Relaxed structures from a DFT study of a free-standing (-101) film of 12 cation layers cut from monoclinic (P21/c) ZrO2; bare

They can include metastable forms, forms that only their symmetry keeps from distorting, and reference structures, such as a clean host or a free molecule. Many lattices were held, and may come from another functional. Learned potentials proposed many of the starting structures, and made any amorphous part.

A film (48 O and 24 Zr atoms), relaxed in r2SCAN+rVV10:
72
Lattice="5.2336 0 0 0 6.7597 0 0 0 37.1" pbc="T T F"
O 2.678 4.58 6.996
O 1.325 0.915 7.646
O 3.81 1.226 7.924
Zr 2.428 2.816 7.944
Zr 2.63 6.239 8.095
O 0.529 3.086 8.672
Zr 0.091 1.039 9.398
O 1.179 5.829 9.529
O 3.095 3.63 9.572
O 3.929 6.157 9.753
Zr 5.016 4.281 10.12
O 1.95 1.253 10.497
O 4.686 2.224 10.936
Zr 2.386 6.082 11.432
O 1.317 4.135 11.569
Zr 2.823 2.589 11.81
O 3.854 4.593 11.902
O 3.324 0.617 12.645
O 0.728 6.341 12.592
Zr 0.188 4.333 13.418
O 1.278 2.372 13.466
O 3.967 2.818 13.752
Zr 5.012 0.885 13.859
O 1.833 4.598 14.616
O 4.457 5.675 14.613
Zr 2.411 2.605 15.311
O 1.346 0.637 15.441
O 3.873 1.106 15.727
Zr 2.827 5.893 15.859
O 3.417 3.914 16.545
O 0.795 2.843 16.584
Zr 0.213 0.869 17.295
O 1.263 5.651 17.428
O 3.972 6.119 17.701
Zr 5.018 4.139 17.82
O 4.436 2.167 18.526
O 1.818 1.092 18.574
Zr 2.403 5.88 19.279
O 1.358 3.899 19.397
O 3.881 4.368 19.672
Zr 2.831 2.389 19.804
O 3.415 0.415 20.514
O 0.803 6.103 20.553
Zr 0.214 4.123 21.239
O 1.26 2.151 21.373
O 3.966 2.621 21.658
Zr 5.031 0.651 21.788
O 1.844 4.343 22.487
O 4.456 5.42 22.484
Zr 2.401 2.371 23.24
O 1.356 0.439 23.347
O 3.9 0.884 23.633
Zr 2.81 5.682 23.681
O 0.713 2.64 24.453
O 3.352 3.676 24.506
O 1.244 5.427 25.199
Zr 0.214 0.669 25.29
O 3.94 5.884 25.529
Zr 5.009 3.937 25.667
O 2.076 1.037 26.165
O 4.574 2.008 26.602
Zr 2.407 5.741 26.981
O 1.321 3.864 27.346
O 0.485 6.39 27.528
O 3.804 4.193 27.57
Zr 2.716 2.223 27.702
O 3.154 0.177 28.429
Zr 0.022 3.785 29.005
Zr 5.053 0.448 29.156
O 1.201 2.038 29.175
O 3.951 2.349 29.454
O 0.07 5.444 30.104
